Relaxed structures from a DFT study of F on O's site in amorphous Ga-Zn oxide (Ga:Zn = 5:1)

They can include metastable forms and reference structures, such as a clean host or a free molecule. Learned potentials proposed many of the starting structures, and made any amorphous part.

A periodic cell (FGa60O101Zn12, charge +1), relaxed in r2SCAN:
174
Lattice="12.803 0 0 0 12.803 0 0 0 12.803" pbc="T T T"
O 7.688 9.312 0.036
O 0.416 2.132 0.077
O 2.413 8.179 0.104
Ga 9.544 3.179 0.304
Ga 2.465 9.963 0.267
Ga 3.946 7.238 0.398
Zn 12.008 10.485 0.37
O 5.384 0.244 0.543
O 10.121 1.469 0.485
O 7.604 6.353 0.593
O 9.068 11.767 0.614
Ga 2.148 2.195 0.772
O 11.014 4.28 0.781
O 12.659 7.299 0.912
O 10.5 9.268 0.883
Ga 7.189 12.517 0.96
O 5.553 4.252 1.089
Ga 5.88 2.184 1.175
Ga 7.028 7.979 1.165
O 11.974 12.273 1.176
O 2.304 0.366 1.354
O 1.062 10.485 1.429
O 3.867 10.547 1.418
O 8.336 3.636 1.624
Zn 1.166 5.95 1.576
O 5.232 8.051 1.629
Ga 4.015 12.399 1.574
Ga 7.109 5.032 1.746
Ga 8.761 10.15 1.671
O 3.113 6.141 1.84
Ga 10.228 12.718 1.771
O 7.341 1.309 2.026
Ga 11.428 8.065 2.016
O 4.361 2.235 2.196
O 1.923 3.358 2.188
Zn 3.82 4.184 2.234
O 7.047 11.188 2.247
Ga 0.776 12.394 2.201
Ga 10.964 5.009 2.497
O 8.134 8.611 2.557
O 10.302 6.76 2.764
Ga 4.471 9.291 2.803
O 12.723 5.293 2.921
O 9.922 11.066 2.852
Ga 8.694 2.37 3.003
Ga 1.233 9.588 3.107
O 9.974 0.993 3.232
O 0.099 1.113 3.173
O 7.411 5.853 3.311
O 2.776 8.633 3.327
O 4.638 12.596 3.296
O 12.492 8.678 3.414
O 10.184 3.765 3.538
Ga 3.416 6.667 3.64
Ga 1.245 2.512 3.669
Ga 8.973 7.547 3.843
O 1.203 11.367 3.778
Ga 4.387 1.504 3.892
O 4.391 5.021 3.899
Ga 6.222 11.634 3.857
O 4.921 7.66 4.246
O 5.185 10.145 4.298
Ga 11.364 0.864 4.483
O 2.816 2.187 4.609
Ga 6.34 6.499 4.606
Ga 9.78 10.623 4.603
Ga 0.333 5.219 4.693
O 1.965 6.125 4.722
O 8.206 2.7 4.768
O 10.141 8.806 4.873
O 5.437 2.541 4.993
O 0.476 3.432 5.079
O 6.545 0.083 5.154
O 8.006 10.695 5.221
Ga 9.801 3.534 5.326
O 7.835 7.422 5.265
Zn 11.953 8.051 5.276
O 10.796 11.961 5.376
Ga 1.417 12.209 5.385
Ga 4.717 4.194 5.505
O 0.043 0.617 5.694
O 3.035 0.035 5.836
Ga 6.982 1.832 5.848
O 10.926 2.153 5.78
O 11.99 6.119 5.775
Ga 4.563 9.028 5.764
O 5.818 5.553 6.108
O 0.931 8.43 6.181
Ga 2.087 6.976 6.343
Zn 7.828 9.013 6.257
Ga 3.032 1.973 6.517
Ga 12.636 2.404 6.625
O 9.658 4.827 6.557
O 3.797 7.506 6.577
O 3.354 10.227 6.607
Ga 7.367 11.874 6.578
O 0.67 11.235 6.816
O 3.588 3.773 6.88
Ga 11.784 12.094 6.927
O 8.118 0.689 7.031
O 5.969 8.669 7.043
Ga 1.68 9.757 7.212
Ga 3.997 12.066 7.195
O 6.762 3.003 7.383
Ga 11.295 5.367 7.438
O 5.694 11.408 7.367
O 1.474 1.821 7.499
Ga 5.458 6.791 7.501
O 4.407 1.201 7.552
Zn 8.099 4.514 7.745
O 12.266 3.787 7.827
O 1.736 6.066 7.868
O 7.946 10.454 7.876
O 7.17 6.168 8.226
O 12.071 0.617 8.275
O 10.891 11.06 8.319
O 11.948 6.985 8.389
Ga 5.436 2.364 8.531
Zn 3.193 4.804 8.504
Ga 6.152 10.012 8.546
O 9.49 8.268 8.556
Ga 8.206 1.466 8.674
O 2.861 11.969 8.725
Ga 1.296 0.372 8.782
O 9.148 2.971 8.801
Ga 0.856 7.242 8.934
O 1.415 9.076 8.938
Ga 9.444 10.087 8.885
O 4.408 6.338 8.963
O 10.169 5.387 9.112
Ga 7.935 7.437 9.226
Zn 0.413 3.206 9.436
O 6.601 1.285 9.528
F 9.151 0.113 9.625
Ga 11.491 12.262 9.629
Ga 10.584 7.102 9.686
O 6.586 8.567 9.658
O 4.484 3.278 9.821
O 0.467 11.795 9.828
O 2.036 4.158 9.979
Ga 10.123 3.821 10.071
O 5.418 10.775 10.147
O 1.465 1.585 10.154
Ga 3.872 11.74 10.298
Ga 1.23 10.261 10.36
Ga 3.086 2.288 10.581
Ga 5.102 6.564 10.613
O 1.133 6.888 10.723
O 9.227 10.32 10.699
O 4.198 0.649 10.824
O 11.761 3.383 10.813
O 8.796 7.095 10.812
O 6.225 5.173 11.024
Ga 6.003 0.895 11.247
O 11.231 7.817 11.21
Ga 2.058 5.372 11.317
O 10.948 12.434 11.339
Zn 6.276 9.449 11.415
O 2.717 10.769 11.386
Ga 9.107 11.996 11.493
O 9.025 3.933 11.551
Zn 7.992 5.566 11.656
O 5.138 7.901 11.847
O 0.296 9.649 11.802
Ga 5.072 4.008 11.91
O 3.795 5.68 11.88
Zn 9.508 8.677 11.898
O 7.398 12.635 11.852
Ga 0.108 7.801 11.988
O 6.168 2.487 12.166
O 3.329 2.918 12.331
Zn 11.855 0.903 12.471
Ga 12.435 3.764 12.51
O 0.971 4.957 12.698

A periodic cell (FGa60O101Zn12, charge +1), relaxed in HSE06:
174
Lattice="12.803 0 0 0 12.803 0 0 0 12.803" pbc="T T T"
O 7.686 9.304 0.036
O 0.417 2.14 0.07
O 2.431 8.199 0.111
Ga 9.543 3.187 0.314
Ga 2.477 9.976 0.267
Ga 3.947 7.25 0.41
Zn 12.015 10.484 0.375
O 10.118 1.477 0.492
O 5.39 0.238 0.558
O 7.58 6.345 0.6
O 9.068 11.77 0.606
Ga 2.143 2.196 0.763
O 11.014 4.276 0.794
O 12.656 7.313 0.902
O 10.506 9.27 0.89
Ga 7.195 12.514 0.958
O 5.548 4.25 1.12
Ga 5.884 2.154 1.185
Ga 7.031 7.977 1.17
O 11.975 12.277 1.174
O 2.306 0.371 1.351
O 1.068 10.492 1.42
O 3.866 10.559 1.424
O 8.33 3.627 1.631
Zn 1.163 5.968 1.573
O 5.236 8.07 1.625
Ga 4.015 12.406 1.582
Ga 8.765 10.152 1.665
Ga 7.112 5.026 1.76
Ga 10.228 12.719 1.766
O 3.113 6.154 1.852
O 7.353 1.302 2.022
Ga 11.43 8.066 2.017
O 4.372 2.226 2.2
O 1.933 3.34 2.189
O 7.053 11.191 2.246
Ga 0.777 12.398 2.196
Zn 3.814 4.176 2.262
Ga 10.971 5.012 2.505
O 8.147 8.61 2.548
O 10.309 6.764 2.765
Ga 4.466 9.293 2.804
O 9.911 11.075 2.848
O 12.726 5.299 2.928
Ga 8.704 2.364 3.004
Ga 1.237 9.594 3.094
O 9.994 1 3.223
O 0.11 1.107 3.18
O 7.394 5.85 3.317
O 2.778 8.646 3.329
O 4.639 12.597 3.3
O 12.506 8.676 3.404
O 10.177 3.778 3.54
Ga 1.256 2.499 3.67
Ga 3.419 6.667 3.65
Ga 8.991 7.57 3.843
O 1.197 11.367 3.765
Ga 6.217 11.632 3.849
Ga 4.397 1.503 3.894
O 4.373 5.018 3.916
O 4.921 7.658 4.246
O 5.19 10.139 4.295
Ga 11.37 0.862 4.484
O 2.822 2.162 4.606
Ga 6.347 6.511 4.613
Ga 9.786 10.63 4.598
Ga 0.346 5.217 4.696
O 1.966 6.137 4.731
O 8.223 2.682 4.767
O 10.159 8.815 4.854
O 5.453 2.544 4.979
O 6.564 0.074 5.14
O 0.495 3.43 5.071
O 8.027 10.694 5.235
Ga 9.808 3.53 5.323
O 7.846 7.431 5.253
Zn 11.969 8.043 5.272
O 10.801 11.964 5.374
Ga 1.406 12.198 5.377
Ga 4.732 4.19 5.509
O 0.044 0.61 5.694
O 3.019 0.013 5.832
Ga 6.989 1.825 5.838
O 10.947 2.161 5.768
O 11.996 6.106 5.774
Ga 4.564 9.028 5.768
O 5.819 5.561 6.106
O 0.937 8.412 6.204
Zn 7.815 9.017 6.253
Ga 2.101 6.969 6.357
Ga 3.035 1.961 6.507
Ga 12.653 2.406 6.616
O 9.669 4.81 6.563
O 3.809 7.503 6.575
O 3.352 10.215 6.615
Ga 7.367 11.872 6.574
O 0.656 11.21 6.791
O 3.591 3.759 6.862
Ga 11.789 12.09 6.924
O 8.102 0.687 7.035
O 5.97 8.668 7.042
Ga 1.676 9.751 7.213
Ga 3.993 12.057 7.184
O 6.765 2.993 7.37
Ga 11.303 5.356 7.439
O 5.692 11.401 7.353
O 4.427 1.181 7.5
O 1.481 1.809 7.487
Ga 5.459 6.792 7.506
Zn 8.1 4.515 7.746
O 12.278 3.78 7.821
O 1.757 6.072 7.885
O 7.943 10.464 7.882
O 7.168 6.173 8.231
O 12.085 0.603 8.271
O 10.885 11.067 8.32
O 11.953 6.973 8.395
Ga 5.427 2.348 8.497
Zn 3.209 4.771 8.517
Ga 6.154 10.023 8.545
O 9.489 8.276 8.567
Ga 8.194 1.475 8.669
O 2.868 11.987 8.722
Ga 1.299 0.378 8.782
O 9.129 2.976 8.825
Ga 0.859 7.24 8.936
O 1.413 9.077 8.94
Ga 9.439 10.096 8.887
O 4.417 6.333 8.966
O 10.181 5.382 9.115
Ga 7.931 7.445 9.223
Zn 0.406 3.213 9.449
O 6.591 1.305 9.525
F 9.124 0.118 9.62
O 6.6 8.589 9.648
Ga 11.503 12.255 9.624
O 4.433 3.265 9.727
Ga 10.578 7.098 9.675
O 0.475 11.791 9.821
O 2.019 4.172 9.998
O 1.475 1.592 10.144
Ga 10.112 3.826 10.083
O 5.401 10.772 10.14
Ga 3.869 11.748 10.296
Ga 1.23 10.259 10.362
Ga 3.095 2.295 10.57
Ga 5.075 6.531 10.627
O 1.119 6.899 10.73
O 9.233 10.334 10.698
O 4.205 0.651 10.829
O 11.749 3.391 10.824
O 8.779 7.083 10.803
O 6.186 5.143 11.055
Ga 6.008 0.914 11.241
O 11.206 7.809 11.205
Ga 2.039 5.385 11.325
O 10.936 12.464 11.317
Zn 6.259 9.431 11.408
O 2.713 10.775 11.383
Ga 9.104 12.009 11.484
O 9.027 3.944 11.566
Zn 7.965 5.563 11.655
O 5.14 7.877 11.843
O 0.279 9.647 11.787
O 3.773 5.683 11.903
Zn 9.492 8.678 11.887
O 7.4 12.656 11.855
Ga 5.051 4.027 12.009
Ga 0.075 7.807 11.976
O 6.14 2.491 12.183
O 3.331 2.923 12.324
Zn 11.845 0.911 12.476
Ga 12.429 3.768 12.515
O 0.96 4.961 12.705

A periodic cell (FGa60O101Zn12, charge -1), relaxed in r2SCAN:
174
Lattice="12.803 0 0 0 12.803 0 0 0 12.803" pbc="T T T"
Zn 11.783 10.606 0.017
O 0.38 2.184 0.085
O 2.459 8.162 0.139
O 7.714 9.333 0.138
Ga 2.405 9.958 0.228
O 10.197 1.499 0.322
Ga 9.581 3.202 0.299
Ga 4.007 7.251 0.401
O 5.352 0.298 0.611
O 7.634 6.375 0.631
O 9.008 11.83 0.683
Ga 2.094 2.211 0.78
O 11.013 4.344 0.807
O 12.631 7.305 0.89
O 10.455 9.269 0.874
O 11.992 12.279 1.038
Ga 7.154 12.522 1.026
O 5.559 4.275 1.071
Ga 5.862 2.203 1.178
Ga 7.054 7.996 1.236
O 2.294 0.381 1.343
O 1.093 10.496 1.44
O 3.862 10.555 1.397
Ga 10.326 0.033 1.619
O 8.36 3.63 1.619
Zn 1.187 6.04 1.603
Ga 3.978 12.403 1.597
Ga 7.119 5.023 1.747
O 5.253 8.049 1.68
Ga 8.796 10.187 1.74
O 3.14 6.15 1.863
O 7.328 1.336 2.046
Ga 11.442 8.139 1.996
Ga 0.73 12.364 2.113
O 4.382 2.285 2.238
O 1.912 3.323 2.241
Zn 3.786 4.189 2.246
O 7.021 11.19 2.305
Ga 10.979 5.055 2.529
O 8.147 8.64 2.636
O 10.333 6.813 2.785
Ga 4.453 9.33 2.779
O 12.742 5.337 2.934
O 9.989 11.08 2.878
Ga 8.703 2.363 3.009
O 0.071 1.096 3.094
Ga 1.251 9.616 3.094
O 10.023 1.013 3.159
O 7.402 5.802 3.329
O 4.619 12.61 3.324
O 2.792 8.641 3.359
O 12.526 8.668 3.409
O 10.183 3.802 3.55
Ga 1.22 2.445 3.719
Ga 3.446 6.665 3.663
O 1.194 11.38 3.764
Ga 4.397 1.527 3.907
O 4.389 5.006 3.916
Ga 9.048 7.607 3.891
Ga 6.193 11.644 3.894
O 4.948 7.644 4.282
O 5.164 10.144 4.303
Ga 11.401 0.837 4.472
O 2.834 2.195 4.638
Ga 6.381 6.501 4.623
Ga 9.828 10.664 4.625
Ga 0.359 5.175 4.703
O 1.982 6.113 4.733
O 8.238 2.656 4.788
O 10.188 8.834 4.928
O 5.473 2.539 5.008
O 0.452 3.404 5.104
O 6.567 0.078 5.191
O 8.047 10.702 5.235
Ga 9.838 3.505 5.332
O 7.89 7.403 5.284
Zn 11.995 8.033 5.263
Ga 1.384 12.192 5.384
Ga 4.742 4.188 5.515
O 10.841 11.977 5.451
O 0.146 0.706 5.59
O 10.915 2.102 5.782
O 12.016 6.1 5.78
Ga 4.549 9 5.753
O 3.01 0.011 5.861
Ga 7.004 1.821 5.889
O 5.846 5.545 6.112
O 0.939 8.396 6.197
Zn 7.871 9.01 6.26
Ga 2.097 6.947 6.361
Ga 3.054 1.961 6.53
O 9.689 4.795 6.566
O 3.801 7.483 6.599
O 3.338 10.199 6.603
Ga 7.371 11.847 6.606
Ga 12.599 2.269 6.736
O 0.594 11.191 6.777
O 3.644 3.761 6.912
O 5.979 8.638 7.002
O 8.115 0.652 7.12
Ga 11.712 12.038 7.1
Ga 1.656 9.756 7.205
Ga 3.994 12.044 7.19
O 5.681 11.36 7.342
O 6.783 3.005 7.4
Ga 11.325 5.341 7.441
O 4.463 1.182 7.53
O 1.542 1.861 7.548
Ga 5.486 6.772 7.51
Zn 8.141 4.488 7.763
O 12.258 3.755 7.862
O 1.751 6.034 7.887
O 7.918 10.389 7.855
O 12.161 0.705 8.151
O 7.229 6.154 8.196
O 11.971 6.969 8.394
Ga 5.457 2.35 8.54
Zn 3.226 4.784 8.536
Ga 6.128 9.935 8.518
O 10.76 11.266 8.518
O 9.508 8.316 8.578
O 2.871 11.969 8.718
Ga 1.268 0.382 8.779
Ga 8.252 1.425 8.768
O 9.181 2.947 8.841
Ga 0.879 7.226 8.944
O 1.439 9.052 8.93
O 4.444 6.308 8.971
Ga 9.398 10.149 8.967
O 10.152 5.414 9.102
Ga 7.96 7.436 9.211
Zn 0.446 3.215 9.469
O 6.613 1.288 9.565
O 6.439 8.375 9.603
Ga 10.599 7.131 9.67
O 0.427 11.735 9.684
O 4.507 3.259 9.843
F 9.096 0.157 9.911
O 2.069 4.166 10.019
Ga 11.512 12.487 10.045
Ga 10.159 3.85 10.08
O 5.418 10.709 10.092
O 1.489 1.574 10.176
Ga 1.234 10.278 10.326
Ga 3.899 11.715 10.271
Ga 3.106 2.271 10.616
Ga 5.204 6.674 10.58
O 8.503 10.135 10.601
O 1.125 6.876 10.737
O 4.212 0.62 10.832
O 11.819 3.57 10.84
O 8.803 7.112 10.815
O 6.26 5.218 11.012
O 11.237 7.925 11.167
Ga 5.998 0.888 11.279
O 10.703 11.258 11.326
Ga 2.1 5.391 11.35
Zn 6.448 9.467 11.352
O 2.732 10.771 11.355
Ga 8.918 11.72 11.531
O 9.053 3.975 11.556
Zn 8.011 5.593 11.685
O 0.431 9.646 11.845
Zn 11.857 1.089 11.947
Ga 5.098 4.05 11.89
O 3.845 5.712 11.878
O 5.221 7.941 11.891
Zn 9.47 8.692 11.908
O 7.265 12.507 11.908
Ga 0.103 7.825 11.978
O 6.174 2.499 12.167
O 3.335 2.912 12.36
Ga 12.465 3.84 12.575
O 1.038 4.994 12.757

A periodic cell (FGa60O101Zn12, charge -1), relaxed in HSE06:
174
Lattice="12.803 0 0 0 12.803 0 0 0 12.803" pbc="T T T"
Zn 11.774 10.616 0.011
O 0.388 2.193 0.076
O 2.474 8.178 0.139
O 7.709 9.326 0.137
Ga 2.421 9.967 0.229
O 10.207 1.515 0.313
Ga 9.583 3.212 0.31
Ga 4.006 7.26 0.412
O 5.358 0.287 0.624
O 7.612 6.366 0.641
O 9.01 11.834 0.682
Ga 2.094 2.207 0.776
O 11.016 4.343 0.824
O 12.63 7.319 0.882
O 10.455 9.27 0.877
Ga 7.16 12.519 1.027
O 5.555 4.265 1.09
O 11.991 12.262 1.062
Ga 5.864 2.179 1.184
Ga 7.058 7.995 1.241
O 2.299 0.382 1.341
O 1.114 10.503 1.434
O 3.87 10.562 1.4
Ga 10.333 0.05 1.6
O 8.357 3.621 1.625
Zn 1.183 6.052 1.601
Ga 3.979 12.405 1.603
O 5.257 8.063 1.675
Ga 8.801 10.19 1.74
Ga 7.116 5.013 1.757
O 3.141 6.161 1.872
O 7.337 1.333 2.041
Ga 11.446 8.143 1.994
Ga 0.734 12.365 2.111
O 4.39 2.275 2.241
O 1.921 3.308 2.241
Zn 3.783 4.182 2.267
O 7.025 11.195 2.307
Ga 10.983 5.063 2.542
O 8.158 8.638 2.628
O 10.34 6.821 2.788
Ga 4.449 9.33 2.779
O 12.744 5.343 2.942
O 9.974 11.084 2.883
Ga 8.708 2.358 3.012
O 10.041 1.025 3.142
O 0.082 1.096 3.091
Ga 1.257 9.622 3.083
O 7.371 5.775 3.339
O 4.617 12.611 3.329
O 2.794 8.651 3.359
O 12.538 8.671 3.398
O 10.174 3.818 3.556
Ga 1.228 2.437 3.721
Ga 3.448 6.663 3.671
O 1.191 11.38 3.756
Ga 4.404 1.528 3.907
O 4.362 4.998 3.934
Ga 9.072 7.639 3.895
Ga 6.184 11.645 3.887
O 4.948 7.641 4.281
O 5.169 10.138 4.299
Ga 11.411 0.841 4.464
O 2.838 2.171 4.636
Ga 6.389 6.512 4.629
Ga 9.837 10.673 4.625
Ga 0.371 5.175 4.707
O 1.98 6.131 4.742
O 8.253 2.638 4.789
O 10.208 8.846 4.921
O 5.485 2.54 4.998
O 0.47 3.406 5.096
O 6.583 0.069 5.18
Ga 9.843 3.5 5.331
O 7.902 7.412 5.267
Zn 12.014 8.028 5.259
O 8.07 10.7 5.257
O 10.852 11.984 5.447
Ga 1.379 12.188 5.376
Ga 4.758 4.185 5.521
O 0.159 0.712 5.572
O 10.935 2.109 5.766
O 12.022 6.09 5.782
Ga 4.553 9.001 5.756
Ga 7.008 1.814 5.882
O 3.001 12.796 5.859
O 5.845 5.556 6.112
O 0.945 8.389 6.217
Zn 7.858 9.013 6.259
Ga 2.11 6.95 6.371
Ga 3.058 1.951 6.523
O 9.699 4.777 6.576
O 3.813 7.484 6.598
O 3.338 10.19 6.611
Ga 7.37 11.845 6.606
Ga 12.611 2.26 6.732
O 0.587 11.178 6.757
O 3.652 3.748 6.902
O 5.982 8.639 6.999
O 8.101 0.651 7.123
Ga 11.716 12.031 7.096
Ga 1.655 9.758 7.207
Ga 3.992 12.038 7.185
O 5.68 11.354 7.335
O 6.783 2.996 7.39
Ga 11.334 5.33 7.443
O 4.476 1.168 7.493
O 1.552 1.85 7.539
Ga 5.49 6.778 7.516
Zn 8.137 4.489 7.763
O 12.27 3.747 7.857
O 1.766 6.049 7.899
O 7.915 10.399 7.865
O 12.176 0.699 8.125
O 7.229 6.161 8.203
O 11.973 6.962 8.397
Ga 5.448 2.338 8.515
Zn 3.231 4.763 8.541
Ga 6.132 9.947 8.521
O 10.757 11.267 8.513
O 9.504 8.321 8.588
O 2.878 11.982 8.718
Ga 1.268 0.385 8.774
Ga 8.239 1.431 8.765
O 9.158 2.954 8.866
Ga 0.877 7.232 8.943
O 1.433 9.057 8.931
O 4.45 6.301 8.972
Ga 9.394 10.155 8.97
O 10.174 5.406 9.112
Ga 7.951 7.448 9.214
Zn 0.439 3.216 9.479
O 6.603 1.3 9.562
O 6.443 8.396 9.591
Ga 10.594 7.129 9.66
O 0.43 11.73 9.666
O 4.47 3.241 9.783
F 9.079 0.163 9.903
O 2.051 4.18 10.028
Ga 11.513 12.474 10.034
Ga 10.146 3.853 10.095
O 5.408 10.712 10.091
O 1.497 1.577 10.166
Ga 1.229 10.28 10.328
Ga 3.894 11.716 10.272
Ga 3.113 2.264 10.609
Ga 5.168 6.631 10.6
O 8.511 10.14 10.604
O 1.112 6.889 10.739
O 4.216 0.615 10.841
O 8.786 7.102 10.809
O 11.801 3.544 10.86
O 6.225 5.188 11.04
O 11.217 7.914 11.163
Ga 6.002 0.894 11.272
Zn 6.43 9.448 11.348
O 10.695 11.27 11.323
Ga 2.081 5.403 11.351
O 2.725 10.773 11.352
Ga 8.914 11.725 11.53
O 9.055 3.991 11.574
Zn 7.984 5.593 11.687
O 0.415 9.646 11.834
Zn 11.853 1.137 11.895
O 3.822 5.713 11.892
O 5.22 7.915 11.884
Zn 9.457 8.688 11.904
O 7.27 12.524 11.913
Ga 5.073 4.049 11.958
Ga 0.078 7.834 11.969
O 6.149 2.493 12.177
O 3.336 2.915 12.352
Ga 12.461 3.844 12.587
O 1.023 5.004 12.756
